Relaxed structures from a DFT study of these cases:
- MoCl5 adsorbed on a full inhibitor layer of 1,2,4-triazole (bound by triazole + NH2* → C2H2N3* + NH3; 3.4 per nm²) on amorphous Si3N4 with 4.3 NH2 and 4.3 NH per nm²
- the reaction [C2H2N3]* + MoCl5 → Cl* + [C2H2N3]MoCl4 at a full inhibitor layer of 1,2,4-triazole (bound by triazole + NH2* → C2H2N3* + NH3; 3.4 per nm²) on amorphous Si3N4 with 4.3 NH2 and 4.3 NH per nm²
- the reaction N-H* + MoCl5 → N-MoCl4* + HCl at a full inhibitor layer of 1,2,4-triazole (bound by triazole + NH2* → C2H2N3* + NH3; 3.4 per nm²) on amorphous Si3N4 with 4.3 NH2 and 4.3 NH per nm²
- MoCl5 adsorbed on a full inhibitor layer of 1,2,4-triazole (bound by triazole + NH2* → C2H2N3* + NH3; 3.4 per nm²), less one molecule per cell, on amorphous Si3N4 with 4.3 NH2 and 4.3 NH per nm²
- the reaction N-H* + MoCl5 → N-MoCl4* + HCl at a full inhibitor layer of 1,2,4-triazole (bound by triazole + NH2* → C2H2N3* + NH3; 3.4 per nm²), less one molecule per cell, on amorphous Si3N4 with 4.3 NH2 and 4.3 NH per nm²
- the reaction [C2H2N3]* + MoCl5 → Cl* + [C2H2N3]MoCl4 at a full inhibitor layer of 1,2,4-triazole (bound by triazole + NH2* → C2H2N3* + NH3; 3.4 per nm²), less one molecule per cell, on amorphous Si3N4 with 4.3 NH2 and 4.3 NH per nm²

They can include metastable forms and reference structures, such as a clean host or a free molecule. Learned potentials proposed many of the starting structures, and made any amorphous part.

A slab (C8Cl5H28MoN54Si31, net moment 1 μB), relaxed in r2SCAN+rVV10 with the first 39 atoms held:
127
Lattice="10.7284 0 0 0.5929 10.8538 0 0 0 27.5" pbc="T T F"
H 2.188 4.547 6
H 5.754 2.33 6.18
H 10.494 4.261 6.169
H 3.997 7.335 6.398
H 6.981 8.052 6.417
H 3.483 2.948 6.589
H 6.258 10.457 6.727
H 5.228 4.859 6.786
Si 1.007 4.577 6.898
H 1.956 8.568 7.009
H 10.335 1.802 7.178
N 3.734 6.919 7.282
Si 5.192 1.868 7.478
N 3.711 2.662 7.536
N 8.811 6.255 7.483
H 2.967 10.382 7.474
N 5.474 0.144 7.553
H 8.732 0.884 7.605
H 11.187 8.916 7.608
N 0.959 6.191 7.706
Si 7.428 7.49 7.714
N 8.138 0.096 7.828
Si 4.791 5.75 7.882
Si 2.231 7.385 7.867
N 10.335 8.554 8.019
N 1.193 3.546 8.275
Si 10.277 6.88 8.401
N 3.258 10.443 8.433
Si 10.619 2.415 8.501
N 6.178 6.616 8.522
Si 6.697 0.455 8.707
N 6.376 2.136 8.839
Si 2.889 3.427 8.774
Si 9.291 9.658 8.783
Si 8.696 4.95 8.914
N 7.897 8.588 8.904
N 9.094 3.269 8.985
N 3.942 4.813 9.137
N 2.371 7.853 9.543
Si 2.267 0.8 9.612
N 0.55 1.152 9.564
Si 3.48 9.262 9.633
Si 7.49 3.029 9.84
N 9.806 5.955 9.786
N 7.273 4.74 9.89
N 3.074 2.274 10.005
N 4.977 8.639 10.022
Si 6.634 8.922 10.033
Si 6.423 6.2 10.219
N 7.107 10.533 10.33
N 9.655 10.556 10.296
Si 3.946 5.084 10.83
N 3.429 10.564 10.795
Si 10.539 0.273 10.896
Si 1.97 7.085 11.114
N 7.025 7.598 11.094
N 5.011 6.291 11.243
N 2.328 5.354 11.319
N 7.756 2.441 11.463
Si 10.028 5.762 11.453
Si 8.44 10.345 11.482
Si 3.667 2.463 11.622
N 4.669 3.794 11.633
Si 4.703 7.948 11.635
N 0.989 9.678 11.573
N 11.112 7.059 11.75
N 10.525 4.132 11.864
N 4.743 1.255 12.172
N 3.036 8.004 12.153
Si 4.375 10.702 12.243
N 10.488 1.366 12.28
Si 9.41 2.774 12.327
Si 1.448 4.258 12.345
N 8.976 8.86 12.28
Si 10.647 8.593 12.404
Si 6.448 1.687 12.491
N 8.683 6.015 12.477
Si 7.954 7.527 12.495
N 2.23 2.735 12.595
H 4.988 4.073 12.576
N 5.283 9.281 12.606
N 7.385 0.338 12.896
Si 2.136 9.379 12.86
Si 1.292 1.406 13.21
H 8.603 5.327 13.222
N 2.353 0.002 13.289
H 5.52 9.179 13.589
H 7.763 10.532 13.647
N 0.825 8.868 13.844
N 8.94 3.287 13.873
N 1.413 5.083 13.987
N 6.203 2.49 14.074
N 7.278 7.649 14.145
N 5.644 3.717 14.276
H 9.657 3.806 14.379
H 3.381 5.8 14.416
H 8.403 2.705 14.495
N 10.961 5.142 14.678
C 2.355 5.68 14.724
H 0.834 8.406 14.741
H 7.16 5.614 14.801
N 7.249 8.85 14.826
N 0.819 1.757 14.865
C 7.166 6.661 15.069
H 9.796 0.577 15.196
C 6.288 1.875 15.281
H 6.694 0.883 15.407
C 10.548 1.229 15.617
C 5.443 3.754 15.585
N 1.636 2.492 15.691
Cl 3.72 8.405 15.669
C 0.524 5.76 15.791
N 1.833 6.125 15.869
H 5.02 4.617 16.074
C 7.109 8.48 16.085
N 5.829 2.643 16.247
N 7.06 7.141 16.288
H 10.527 5.967 16.56
N 10.648 1.603 16.872
C 1.047 2.368 16.863
H 7.042 9.203 16.886
Cl 0.7 8.761 17.109
Mo 2.626 7.497 17.522
H 1.442 2.849 17.746
Cl 4.362 6.043 17.905
Cl 1.336 6.164 18.852
Cl 3.425 9.034 18.945

A slab (C8Cl5H28MoN54Si31, net moment 1 μB), relaxed in r2SCAN+rVV10 with the first 39 atoms held:
127
Lattice="10.7284 0 0 0.5929 10.8538 0 0 0 27.5" pbc="T T F"
H 2.188 4.547 6
H 5.754 2.33 6.18
H 10.494 4.261 6.169
H 3.997 7.335 6.398
H 6.981 8.052 6.417
H 3.483 2.948 6.589
H 6.258 10.457 6.727
H 5.228 4.859 6.786
Si 1.007 4.577 6.898
H 1.956 8.568 7.009
H 10.335 1.802 7.178
N 3.734 6.919 7.282
Si 5.192 1.868 7.478
N 3.711 2.662 7.536
N 8.811 6.255 7.483
H 2.967 10.382 7.474
N 5.474 0.144 7.553
H 8.732 0.884 7.605
H 11.187 8.916 7.608
N 0.959 6.191 7.706
Si 7.428 7.49 7.714
N 8.138 0.096 7.828
Si 4.791 5.75 7.882
Si 2.231 7.385 7.867
N 10.335 8.554 8.019
N 1.193 3.546 8.275
Si 10.277 6.88 8.401
N 3.258 10.443 8.433
Si 10.619 2.415 8.501
N 6.178 6.616 8.522
Si 6.697 0.455 8.707
N 6.376 2.136 8.839
Si 2.889 3.427 8.774
Si 9.291 9.658 8.783
Si 8.696 4.95 8.914
N 7.897 8.588 8.904
N 9.094 3.269 8.985
N 3.942 4.813 9.137
N 2.371 7.853 9.543
Si 2.264 0.798 9.61
N 0.545 1.149 9.566
Si 3.483 9.259 9.63
Si 7.489 3.03 9.847
N 9.801 5.959 9.789
N 7.274 4.741 9.892
N 3.077 2.269 9.998
N 4.98 8.633 10.007
Si 6.636 8.923 10.035
Si 6.426 6.202 10.219
N 7.106 10.533 10.336
N 9.647 10.549 10.303
Si 3.942 5.088 10.827
N 3.425 10.562 10.793
Si 10.528 0.273 10.896
Si 1.966 7.08 11.108
N 7.038 7.597 11.093
N 5.013 6.292 11.243
N 2.318 5.349 11.293
N 7.749 2.458 11.484
Si 10.025 5.766 11.457
Si 8.434 10.344 11.496
Si 3.665 2.462 11.614
N 4.658 3.799 11.639
Si 4.705 7.949 11.626
N 0.974 9.687 11.594
N 11.108 7.065 11.748
N 10.515 4.131 11.855
N 3.039 8.004 12.138
N 4.743 1.262 12.177
Si 4.377 10.705 12.235
N 10.474 1.368 12.279
Si 9.405 2.789 12.342
Si 1.439 4.258 12.337
N 8.974 8.869 12.323
Si 10.65 8.587 12.431
Si 6.442 1.702 12.516
N 8.691 6.021 12.499
Si 7.952 7.528 12.508
N 2.217 2.721 12.571
H 4.95 4.07 12.593
N 5.274 9.288 12.583
Si 2.143 9.373 12.845
N 7.38 0.348 12.908
Si 1.289 1.397 13.167
H 8.648 5.364 13.273
N 2.946 10.85 13.285
H 5.654 9.233 13.527
H 7.764 10.552 13.667
N 8.99 3.294 13.907
N 1.484 5.061 13.936
N 0.863 8.841 13.864
N 6.179 2.492 14.109
H 3.487 5.795 14.069
N 7.177 7.613 14.107
N 5.529 3.677 14.311
H 9.71 3.823 14.407
H 8.416 2.754 14.534
C 2.519 5.688 14.537
H 6.852 5.561 14.615
H 0.915 8.273 14.698
N 0.415 5.11 14.79
N 6.975 8.79 14.797
N 0.83 1.661 14.863
C 6.799 6.597 14.918
H 9.879 0.346 15.091
C 6.234 1.852 15.307
H 6.699 0.886 15.442
C 10.678 0.913 15.543
C 5.255 3.67 15.608
N 1.753 2.18 15.741
N 2.186 6.147 15.726
C 0.889 5.763 15.837
C 6.487 8.379 15.955
H 4.756 4.498 16.091
N 6.357 7.036 16.077
N 5.676 2.566 16.262
H 11.004 5.977 16.7
H 6.227 9.076 16.738
Cl 9.753 9.088 16.744
N 0.247 0.938 16.831
C 1.358 1.734 16.905
H 1.85 1.97 17.834
Cl 8.26 1.067 17.978
Cl 1.894 9.458 18.234
Mo 10.614 10.525 18.427
Cl 0.111 1.169 19.976
Cl 9.715 9.222 20.041

A slab (C8Cl5H28MoN54Si31, net moment 1 μB), relaxed in r2SCAN+rVV10 with the first 39 atoms held:
127
Lattice="10.7284 0 0 0.5929 10.8538 0 0 0 27.5" pbc="T T F"
H 2.188 4.547 6
H 5.754 2.33 6.18
H 10.494 4.261 6.169
H 3.997 7.335 6.398
H 6.981 8.052 6.417
H 3.483 2.948 6.589
H 6.258 10.457 6.727
H 5.228 4.859 6.786
Si 1.007 4.577 6.898
H 1.956 8.568 7.009
H 10.335 1.802 7.178
N 3.734 6.919 7.282
Si 5.192 1.868 7.478
N 3.711 2.662 7.536
N 8.811 6.255 7.483
H 2.967 10.382 7.474
N 5.474 0.144 7.553
H 8.732 0.884 7.605
H 11.187 8.916 7.608
N 0.959 6.191 7.706
Si 7.428 7.49 7.714
N 8.138 0.096 7.828
Si 4.791 5.75 7.882
Si 2.231 7.385 7.867
N 10.335 8.554 8.019
N 1.193 3.546 8.275
Si 10.277 6.88 8.401
N 3.258 10.443 8.433
Si 10.619 2.415 8.501
N 6.178 6.616 8.522
Si 6.697 0.455 8.707
N 6.376 2.136 8.839
Si 2.889 3.427 8.774
Si 9.291 9.658 8.783
Si 8.696 4.95 8.914
N 7.897 8.588 8.904
N 9.094 3.269 8.985
N 3.942 4.813 9.137
N 2.371 7.853 9.543
Si 2.263 0.797 9.612
N 0.545 1.153 9.576
Si 3.481 9.26 9.631
Si 7.486 3.03 9.845
N 9.803 5.958 9.787
N 7.274 4.741 9.893
N 3.086 2.263 9.989
N 4.979 8.636 10.013
Si 6.636 8.923 10.035
Si 6.426 6.202 10.219
N 7.109 10.533 10.336
N 9.65 10.548 10.305
Si 3.945 5.085 10.827
N 3.419 10.56 10.798
Si 10.526 0.277 10.909
Si 1.969 7.076 11.108
N 7.033 7.599 11.095
N 5.014 6.29 11.244
N 2.322 5.346 11.294
N 7.744 2.451 11.477
Si 10.027 5.762 11.454
Si 8.436 10.34 11.497
Si 3.674 2.456 11.604
N 4.666 3.794 11.632
Si 4.708 7.947 11.63
N 0.97 9.692 11.612
N 11.112 7.061 11.745
N 10.517 4.124 11.84
N 3.039 8.002 12.141
N 4.745 1.251 12.166
Si 4.374 10.701 12.239
N 10.471 1.37 12.3
Si 9.397 2.793 12.333
Si 1.441 4.244 12.321
N 8.978 8.863 12.319
Si 10.651 8.58 12.434
Si 6.442 1.695 12.515
N 2.221 2.709 12.544
N 8.698 6.022 12.497
Si 7.955 7.525 12.506
H 4.974 4.069 12.579
N 5.273 9.283 12.595
N 7.382 0.343 12.907
Si 2.14 9.366 12.856
Si 1.299 1.393 13.173
H 8.599 5.319 13.228
N 2.945 10.842 13.296
H 5.64 9.224 13.541
H 7.805 10.562 13.686
N 8.937 3.34 13.865
N 1.472 5.038 13.929
N 0.863 8.814 13.876
N 6.147 2.48 14.107
H 3.445 5.845 14.063
N 7.192 7.622 14.11
N 5.581 3.713 14.301
H 9.65 3.845 14.399
H 8.265 2.89 14.464
C 2.49 5.682 14.539
H 6.773 5.582 14.603
H 0.957 8.176 14.655
N 0.416 5.013 14.799
N 7.073 8.8 14.819
N 0.923 1.781 14.862
C 6.78 6.616 14.918
H 9.699 1.014 15.281
C 5.986 1.778 15.262
H 6.345 0.769 15.394
C 10.598 1.493 15.628
N 1.913 2.342 15.634
C 5.148 3.665 15.553
N 2.157 6.083 15.751
C 0.878 5.643 15.864
H 4.677 4.514 16.026
C 6.593 8.4 15.985
N 6.394 7.064 16.094
N 5.375 2.492 16.182
H 11 5.782 16.748
C 1.383 2.385 16.828
H 6.393 9.099 16.783
N 0.114 1.874 16.873
Cl 8.411 3.508 17.185
Cl 8.196 0.205 17.358
H 1.888 2.787 17.691
Mo 9.355 1.886 18.546
Cl 10.734 0.277 19.365
Cl 10.644 3.511 19.575
Cl 7.754 1.981 20.126

A slab (C8H28N54Si31), relaxed in r2SCAN+rVV10 with the first 39 atoms held:
121
Lattice="10.7284 0 0 0.5929 10.8538 0 0 0 25" pbc="T T F"
H 2.188 4.547 6
H 5.754 2.33 6.18
H 10.494 4.261 6.169
H 3.997 7.335 6.398
H 6.981 8.052 6.418
H 3.483 2.948 6.589
H 6.258 10.457 6.727
H 5.228 4.859 6.786
Si 1.007 4.577 6.898
H 1.956 8.568 7.009
H 10.335 1.802 7.179
N 3.734 6.919 7.282
Si 5.192 1.868 7.478
N 3.711 2.662 7.536
N 8.811 6.255 7.483
H 2.967 10.382 7.474
N 5.474 0.144 7.553
H 8.732 0.884 7.606
H 11.187 8.916 7.608
N 0.959 6.191 7.706
Si 7.428 7.49 7.714
N 8.138 0.096 7.828
Si 4.791 5.75 7.882
Si 2.231 7.385 7.867
N 10.335 8.554 8.019
N 1.193 3.546 8.275
Si 10.277 6.88 8.401
N 3.258 10.443 8.433
Si 10.619 2.415 8.501
N 6.178 6.616 8.522
Si 6.697 0.455 8.707
N 6.376 2.136 8.839
Si 2.889 3.427 8.774
Si 9.291 9.658 8.783
Si 8.696 4.95 8.914
N 7.897 8.588 8.904
N 9.094 3.269 8.985
N 3.942 4.813 9.137
N 2.371 7.853 9.543
Si 2.262 0.798 9.612
N 0.544 1.152 9.573
Si 3.48 9.261 9.632
Si 7.487 3.029 9.847
N 9.801 5.959 9.786
N 7.274 4.74 9.893
N 3.083 2.265 9.994
N 4.978 8.637 10.017
Si 6.635 8.923 10.033
Si 6.426 6.201 10.218
N 7.107 10.532 10.335
N 9.65 10.548 10.303
Si 3.944 5.085 10.828
N 3.419 10.562 10.798
Si 10.526 0.281 10.908
Si 1.967 7.074 11.107
N 7.038 7.597 11.088
N 5.014 6.29 11.245
N 2.319 5.344 11.289
N 7.743 2.45 11.479
Si 10.026 5.762 11.453
Si 8.436 10.344 11.494
Si 3.661 2.457 11.613
N 4.658 3.794 11.64
Si 4.7 7.947 11.63
N 0.969 9.694 11.611
N 11.109 7.062 11.74
N 10.516 4.128 11.842
N 3.035 8 12.143
N 4.739 1.256 12.18
Si 4.366 10.704 12.245
N 10.467 1.37 12.294
Si 9.403 2.791 12.337
Si 1.439 4.245 12.326
N 8.978 8.868 12.322
Si 10.651 8.579 12.429
Si 6.437 1.695 12.514
N 8.693 6.023 12.495
Si 7.957 7.528 12.495
N 2.213 2.71 12.558
H 4.931 4.057 12.6
N 5.27 9.283 12.596
N 7.377 0.342 12.906
Si 2.137 9.369 12.856
Si 1.284 1.399 13.205
H 8.62 5.345 13.252
N 2.941 10.843 13.3
H 5.585 9.211 13.559
H 7.764 10.544 13.663
N 8.96 3.347 13.878
N 1.477 5.057 13.925
N 0.862 8.806 13.873
N 6.188 2.475 14.116
H 3.504 5.706 14.114
N 7.167 7.625 14.088
N 5.483 3.624 14.337
H 9.692 3.858 14.379
H 6.543 5.612 14.448
H 8.386 2.818 14.512
C 2.522 5.632 14.557
H 0.965 8.15 14.635
N 0.394 5.136 14.754
C 6.608 6.629 14.812
N 7.092 8.779 14.835
N 0.83 1.755 14.862
H 9.729 0.704 15.203
C 6.345 1.863 15.319
H 6.872 0.929 15.44
C 10.541 1.281 15.623
C 5.278 3.626 15.646
N 1.723 2.395 15.687
N 2.18 6.087 15.747
C 0.869 5.75 15.822
C 6.49 8.377 15.943
N 6.171 7.061 15.977
H 4.754 4.432 16.14
N 5.797 2.56 16.293
H 10.975 5.96 16.678
H 6.278 9.062 16.75
N 10.7 1.605 16.885
C 1.153 2.283 16.869
H 1.604 2.708 17.753

A slab (C8Cl5H28MoN54Si31, net moment 1 μB), relaxed in r2SCAN+rVV10 with the first 39 atoms held:
127
Lattice="10.7284 0 0 0.5929 10.8538 0 0 0 27.5" pbc="T T F"
H 2.188 4.547 6
H 5.754 2.33 6.18
H 10.494 4.261 6.169
H 3.997 7.335 6.398
H 6.981 8.052 6.417
H 3.483 2.948 6.589
H 6.258 10.457 6.727
H 5.228 4.859 6.786
Si 1.007 4.577 6.898
H 1.956 8.568 7.009
H 10.335 1.802 7.178
N 3.734 6.919 7.282
Si 5.192 1.868 7.478
N 3.711 2.662 7.536
N 8.811 6.255 7.483
H 2.967 10.382 7.474
N 5.474 0.144 7.553
H 8.732 0.884 7.605
H 11.187 8.916 7.608
N 0.959 6.191 7.706
Si 7.428 7.49 7.714
N 8.138 0.096 7.828
Si 4.791 5.75 7.882
Si 2.231 7.385 7.867
N 10.335 8.554 8.019
N 1.193 3.546 8.275
Si 10.277 6.88 8.401
N 3.258 10.443 8.433
Si 10.619 2.415 8.501
N 6.178 6.616 8.522
Si 6.697 0.455 8.707
N 6.376 2.136 8.839
Si 2.889 3.427 8.774
Si 9.291 9.658 8.783
Si 8.696 4.95 8.914
N 7.897 8.588 8.904
N 9.094 3.269 8.985
N 3.942 4.813 9.137
N 2.371 7.853 9.543
Si 2.252 0.797 9.613
N 0.532 1.152 9.602
Si 3.474 9.265 9.633
Si 7.484 3.028 9.85
N 9.803 5.97 9.793
N 7.274 4.74 9.892
N 3.104 2.248 9.965
N 4.971 8.642 10.011
Si 6.63 8.923 10.03
Si 6.425 6.202 10.217
N 7.118 10.53 10.333
N 9.671 10.499 10.332
Si 3.939 5.09 10.824
N 3.385 10.557 10.806
Si 10.525 0.278 10.959
Si 1.956 7.07 11.101
N 7.039 7.598 11.077
N 2.3 5.345 11.239
N 5.009 6.295 11.242
N 7.735 2.442 11.482
Si 10.006 5.761 11.465
Si 8.431 10.315 11.507
Si 3.666 2.447 11.585
N 4.643 3.797 11.638
Si 4.695 7.951 11.627
N 0.949 9.694 11.739
N 10.502 4.124 11.824
N 11.105 7.063 11.783
N 3.019 7.987 12.137
N 4.733 1.248 12.159
Si 4.35 10.706 12.245
N 10.447 1.375 12.343
Si 9.383 2.802 12.343
Si 1.437 4.221 12.263
N 8.954 8.841 12.375
Si 6.431 1.668 12.515
N 2.19 2.673 12.462
N 8.665 6.009 12.488
Si 7.907 7.504 12.519
Si 10.617 8.559 12.461
H 4.937 4.043 12.598
N 5.274 9.296 12.566
N 7.368 0.318 12.904
Si 2.18 9.33 12.926
Si 1.286 1.413 13.224
H 8.583 5.305 13.225
N 2.924 10.838 13.315
H 5.526 9.201 13.547
H 7.791 10.539 13.685
N 8.931 3.413 13.859
N 1.582 4.964 13.858
H 3.631 5.572 13.941
N 0.863 8.729 14.005
N 6.183 2.428 14.118
N 7.021 7.571 14.051
N 5.536 3.61 14.338
H 9.695 3.861 14.381
H 8.253 2.976 14.461
C 2.722 5.346 14.478
H 6.625 5.514 14.477
N 0.641 4.741 14.823
C 6.679 6.527 14.848
N 7.017 8.706 14.831
N 1.055 1.902 14.895
Cl 3.76 8.252 15.179
C 6.277 1.789 15.316
H 6.738 0.82 15.432
N 2.267 2.16 15.497
H 9.781 1.837 15.633
C 5.308 3.61 15.644
Cl 9.566 7.054 15.65
C 10.818 2.017 15.841
N 2.566 5.402 15.779
Mo 11.143 8.692 15.822
C 1.275 5.023 15.941
C 6.668 8.247 16.019
H 3.249 9.231 15.961
H 4.814 4.435 16.137
N 6.446 6.912 16.08
Cl 9.513 10.225 16.203
N 5.754 2.507 16.286
C 1.928 2.418 16.741
Cl 1.945 10.297 16.652
H 0.784 4.966 16.897
H 6.566 8.904 16.869
N 0.594 2.35 17.003
H 2.669 2.67 17.485
Cl 1.184 7.554 17.655

A slab (C8Cl4H27MoN54Si31, net moment 1 μB), relaxed in r2SCAN+rVV10 with the first 39 atoms held:
125
Lattice="10.7284 0 0 0.5929 10.8538 0 0 0 27.5" pbc="T T F"
H 2.188 4.547 6
H 5.754 2.33 6.18
H 10.494 4.261 6.169
H 3.997 7.335 6.398
H 6.981 8.052 6.417
H 3.483 2.948 6.589
H 6.258 10.457 6.727
H 5.228 4.859 6.786
Si 1.007 4.577 6.898
H 1.956 8.568 7.009
H 10.335 1.802 7.178
N 3.734 6.919 7.282
Si 5.192 1.868 7.478
N 3.711 2.662 7.536
N 8.811 6.255 7.483
H 2.967 10.382 7.474
N 5.474 0.144 7.553
H 8.732 0.884 7.605
H 11.187 8.916 7.608
N 0.959 6.191 7.706
Si 7.428 7.49 7.714
N 8.138 0.096 7.828
Si 4.791 5.75 7.882
Si 2.231 7.385 7.867
N 10.335 8.554 8.019
N 1.193 3.546 8.275
Si 10.277 6.88 8.401
N 3.258 10.443 8.433
Si 10.619 2.415 8.501
N 6.178 6.616 8.522
Si 6.697 0.455 8.707
N 6.376 2.136 8.839
Si 2.889 3.427 8.774
Si 9.291 9.658 8.783
Si 8.696 4.95 8.914
N 7.897 8.588 8.904
N 9.094 3.269 8.985
N 3.942 4.813 9.137
N 2.371 7.853 9.543
Si 2.257 0.797 9.613
N 0.537 1.155 9.595
Si 3.479 9.262 9.627
N 9.808 5.958 9.788
Si 7.488 3.028 9.852
N 7.271 4.738 9.886
N 3.092 2.258 9.98
N 4.974 8.637 10.011
Si 6.631 8.922 10.028
Si 6.426 6.2 10.217
N 7.111 10.529 10.334
N 9.657 10.533 10.32
Si 3.943 5.088 10.827
N 3.409 10.555 10.79
Si 10.524 0.283 10.944
Si 1.958 7.075 11.106
N 7.038 7.598 11.074
N 5.012 6.294 11.244
N 2.315 5.352 11.277
N 7.747 2.455 11.493
Si 10.014 5.75 11.457
Si 8.432 10.322 11.501
Si 3.666 2.453 11.599
N 4.653 3.797 11.639
Si 4.697 7.949 11.626
N 0.947 9.682 11.666
N 10.521 4.123 11.85
N 11.104 7.05 11.771
N 3.025 7.996 12.147
N 4.744 1.252 12.159
Si 4.366 10.703 12.23
N 10.472 1.37 12.346
Si 1.453 4.239 12.31
N 8.963 8.846 12.348
Si 9.405 2.794 12.357
N 8.642 5.983 12.449
Si 6.438 1.679 12.517
N 2.208 2.694 12.516
Si 7.933 7.505 12.495
Si 10.629 8.552 12.459
H 4.922 4.053 12.604
N 5.265 9.285 12.584
N 7.373 0.325 12.905
Si 2.153 9.362 12.877
Si 1.313 1.397 13.229
H 8.595 5.32 13.224
N 2.945 10.836 13.267
H 5.552 9.214 13.556
H 7.78 10.538 13.675
N 8.973 3.369 13.896
N 1.576 4.986 13.923
H 3.345 6.191 13.914
N 0.867 8.779 13.935
N 7.054 7.6 14.032
N 6.18 2.446 14.121
N 5.501 3.612 14.335
H 6.305 5.615 14.287
H 9.752 3.759 14.436
H 8.277 2.938 14.48
C 2.579 5.696 14.49
C 6.408 6.613 14.691
N 7.019 8.728 14.82
N 0.793 4.499 14.932
N 1.152 1.706 14.954
C 6.285 1.818 15.324
Cl 9.801 6.963 15.265
H 6.771 0.862 15.445
N 2.393 1.828 15.543
C 5.267 3.614 15.639
H 9.896 1.821 15.713
N 2.474 5.709 15.804
C 0.22 1.839 15.923
N 5.951 7.025 15.855
C 6.348 8.32 15.887
Mo 0.525 8.625 15.852
C 1.371 4.953 16.026
H 4.756 4.435 16.122
Cl 2.726 9.195 16.094
N 5.739 2.526 16.289
Cl 9.801 10.217 16.334
H 6.142 8.984 16.713
C 2.1 2.005 16.812
H 0.966 4.758 17.006
N 0.769 2.016 17.102
H 2.874 2.131 17.555
Cl 0.676 7.585 17.905

A slab (C8Cl5H28MoN54Si31, net moment 1 μB), relaxed in r2SCAN+rVV10 with the first 39 atoms held:
127
Lattice="10.7284 0 0 0.5929 10.8538 0 0 0 27.5" pbc="T T F"
H 2.188 4.547 6
H 5.754 2.33 6.18
H 10.494 4.261 6.169
H 3.997 7.335 6.398
H 6.981 8.052 6.417
H 3.483 2.948 6.589
H 6.258 10.457 6.727
H 5.228 4.859 6.786
Si 1.007 4.577 6.898
H 1.956 8.568 7.009
H 10.335 1.802 7.178
N 3.734 6.919 7.282
Si 5.192 1.868 7.478
N 3.711 2.662 7.536
N 8.811 6.255 7.483
H 2.967 10.382 7.474
N 5.474 0.144 7.553
H 8.732 0.884 7.605
H 11.187 8.916 7.608
N 0.959 6.191 7.706
Si 7.428 7.49 7.714
N 8.138 0.096 7.828
Si 4.791 5.75 7.882
Si 2.231 7.385 7.867
N 10.335 8.554 8.019
N 1.193 3.546 8.275
Si 10.277 6.88 8.401
N 3.258 10.443 8.433
Si 10.619 2.415 8.501
N 6.178 6.616 8.522
Si 6.697 0.455 8.707
N 6.376 2.136 8.839
Si 2.889 3.427 8.774
Si 9.291 9.658 8.783
Si 8.696 4.95 8.914
N 7.897 8.588 8.904
N 9.094 3.269 8.985
N 3.942 4.813 9.137
N 2.371 7.853 9.543
Si 2.262 0.799 9.611
N 0.545 1.152 9.569
Si 3.48 9.261 9.632
Si 7.489 3.028 9.849
N 9.799 5.958 9.787
N 7.273 4.739 9.893
N 3.082 2.265 9.994
N 4.978 8.639 10.021
Si 6.636 8.923 10.033
Si 6.426 6.2 10.218
N 7.106 10.532 10.336
N 9.65 10.554 10.304
Si 3.945 5.083 10.828
N 3.419 10.562 10.798
Si 10.529 0.284 10.908
Si 1.967 7.07 11.104
N 7.04 7.595 11.083
N 5.014 6.29 11.246
N 2.319 5.34 11.288
N 7.746 2.449 11.482
Si 10.022 5.757 11.454
Si 8.435 10.35 11.496
Si 3.661 2.457 11.612
N 4.66 3.792 11.636
Si 4.697 7.947 11.63
N 0.972 9.691 11.6
N 11.108 7.056 11.735
N 10.511 4.126 11.849
N 3.033 7.996 12.143
N 4.738 1.258 12.183
Si 4.366 10.706 12.243
N 10.478 1.371 12.292
Si 9.405 2.782 12.346
Si 1.436 4.243 12.325
N 8.98 8.87 12.316
Si 10.652 8.576 12.412
Si 6.439 1.7 12.524
N 8.689 6.022 12.497
Si 7.959 7.53 12.488
N 2.215 2.712 12.563
H 4.941 4.057 12.594
N 5.266 9.282 12.602
Si 2.135 9.369 12.848
N 7.374 0.343 12.911
Si 1.284 1.4 13.233
H 8.621 5.366 13.272
N 2.939 10.841 13.297
H 5.529 9.198 13.578
H 7.764 10.548 13.673
N 8.963 3.305 13.898
N 1.471 5.064 13.924
N 0.859 8.8 13.859
N 6.178 2.492 14.118
H 3.5 5.706 14.122
N 7.155 7.653 14.067
N 5.498 3.659 14.321
H 9.694 3.83 14.383
H 6.303 5.718 14.369
H 8.487 2.693 14.542
C 2.512 5.652 14.554
H 0.964 8.144 14.621
N 0.374 5.183 14.732
C 6.457 6.719 14.751
N 7.186 8.798 14.827
H 9.852 10.109 15.104
Cl 0.835 1.819 15.182
C 6.326 1.893 15.328
H 6.844 0.958 15.488
C 5.298 3.686 15.631
N 2.156 6.144 15.725
C 0.838 5.826 15.788
N 6.031 7.184 15.908
C 6.506 8.456 15.909
H 4.798 4.513 16.116
C 9.872 10.182 16.178
N 5.795 2.62 16.292
Cl 3.176 9.364 16.442
H 10.936 6.075 16.628
H 6.364 9.15 16.724
N 10.905 9.756 16.903
N 8.891 10.676 16.95
Mo 1.916 9.66 18.233
N 10.581 10.003 18.178
C 9.382 10.585 18.192
Cl 1.319 1.052 18.659
Cl 1.255 7.593 18.945
H 8.293 0.052 19.093
Cl 3.588 9.512 19.775
